Relaxed structures: P63/mmc Os(10-11) on P42/nmc ZrO2(001)

3 cells of Os(10-11) on 3 of ZrO2(001), with [2-1-1-3] along [110]; the film is strained by +0.9% and −4.5% in the plane and +1.4% along its normal. The learned potential PET-MAD placed the film on the substrate, for up to three pairs of terminations. DFT then relaxed up to 6 Å on each side of the interface, with the rest of the substrate held and the rest of the film rigid, and the same atoms of each slab alone.

The interface (O42Os36Zr21), relaxed in r2SCAN+rVV10:
99
Lattice="3.5958 3.5958 0 -7.1917 3.5958 0 0 0 43.2" pbc="T T F"
O -5.412 3.603 6.551
O -1.817 3.603 6.551
O 1.779 3.604 6.551
Zr -1.815 1.804 7.499
Zr 1.781 1.804 7.499
Zr -1.815 5.4 7.499
O -3.612 1.808 8.436
O -0.016 1.808 8.436
O -3.612 5.404 8.436
O -5.41 3.605 9.168
O -1.814 3.605 9.168
O 1.781 3.605 9.168
Zr -3.615 3.597 10.138
Zr -0.019 3.597 10.138
Zr 3.577 3.597 10.138
O -0.006 1.799 11.143
O -3.602 5.395 11.143
O -0.006 5.395 11.143
O -5.395 3.596 11.748
O -1.799 3.596 11.748
O 1.796 3.596 11.748
Zr -1.798 1.798 12.758
Zr 1.798 1.798 12.758
Zr -1.798 5.394 12.758
O -3.596 1.798 13.799
O 0 1.798 13.799
O -3.596 5.394 13.799
O -5.394 3.596 14.317
O -1.798 3.596 14.317
O 1.798 3.596 14.317
Zr 0 0 15.358
Zr -3.596 3.596 15.358
Zr 0 3.596 15.358
O -3.596 1.798 16.399
O 0 1.798 16.399
O -3.596 5.394 16.399
O -5.394 3.596 16.918
O -1.798 3.596 16.918
O 1.798 3.596 16.918
Zr -1.798 1.798 17.959
Zr 1.798 1.798 17.959
Zr -1.798 5.394 17.959
O -0.005 1.773 18.962
O -0.009 5.346 18.977
O -3.584 5.447 19.007
O -5.362 3.634 19.504
O -1.846 3.603 19.547
O 1.769 3.562 19.604
Zr 0.04 0.042 20.502
Zr -0.044 3.632 20.586
Zr -3.612 3.68 20.609
O -0.326 1.767 21.489
O -3.665 1.869 21.549
O -3.724 5.505 21.643
O -5.449 3.671 22.113
O -1.874 3.67 22.206
O 1.333 3.548 22.37
Zr -1.888 1.824 23.148
Zr -1.901 5.465 23.128
Zr 1.69 1.8 23.24
O -0.113 0.973 23.817
O -3.667 2.192 24.04
O -3.728 5.148 24.228
Os -0.207 0.983 25.8
Os -2.535 5.733 25.827
Os -1.292 3.424 25.889
Os -3.548 2.068 26.066
Os 1.208 3.226 26.16
Os -4.805 4.444 26.154
Os -1.693 1.652 27.852
Os -2.884 4.024 27.873
Os -4.086 6.444 27.871
Os 0.868 1.516 28.179
Os -5.119 2.738 28.192
Os -0.325 3.946 28.237
Os -3.259 2.279 29.98
Os 1.545 3.471 29.982
Os -4.442 4.679 29.987
Os -0.701 2.167 30.324
Os -6.69 3.369 30.318
Os -1.893 4.568 30.322
Os 1.18 1.723 32.07
Os -4.813 2.921 32.07
Os -0.019 4.12 32.07
Os -2.257 2.821 32.419
Os 2.537 4.019 32.419
Os -3.456 5.218 32.419
Os -0.384 2.377 34.218
Os -6.377 3.576 34.218
Os -1.583 4.774 34.218
Os 2.162 2.261 34.515
Os -3.831 3.459 34.515
Os 0.964 4.658 34.515
Os -0.709 0.681 36.253
Os -1.907 3.078 36.253
Os -3.106 5.476 36.253
Os 0.641 2.924 36.532
Os -5.352 4.123 36.532
Os -0.557 5.321 36.532

The strained slab of P63/mmc Os(10-11) alone (Os36), relaxed in r2SCAN+rVV10:
36
Lattice="3.5958 3.5958 0 -7.1917 3.5958 0 0 0 24" pbc="T T F"
Os -0.278 1.148 6.672
Os -1.477 3.545 6.672
Os -2.676 5.942 6.672
Os -3.716 2.181 6.954
Os 1.079 3.38 6.954
Os -4.914 4.578 6.954
Os -1.836 1.789 8.681
Os 2.958 2.987 8.681
Os -3.035 4.186 8.681
Os 0.717 1.662 8.987
Os -5.277 2.86 8.987
Os -0.482 4.059 8.987
Os -3.405 2.414 10.785
Os 1.39 3.613 10.785
Os -4.603 4.811 10.785
Os -0.848 2.308 11.128
Os -6.841 3.507 11.128
Os -2.046 4.705 11.128
Os 1.027 1.859 12.873
Os -4.966 3.058 12.873
Os -0.172 4.257 12.873
Os -2.41 2.957 13.222
Os 2.384 4.156 13.222
Os -3.609 5.354 13.222
Os -0.537 2.514 15.021
Os -6.53 3.712 15.021
Os -1.735 4.911 15.021
Os 2.01 2.397 15.317
Os -3.984 3.596 15.317
Os 0.811 4.794 15.317
Os -0.861 0.818 17.056
Os -2.06 3.215 17.056
Os -3.259 5.612 17.056
Os 0.489 3.061 17.334
Os -5.505 4.259 17.334
Os -0.71 5.458 17.334
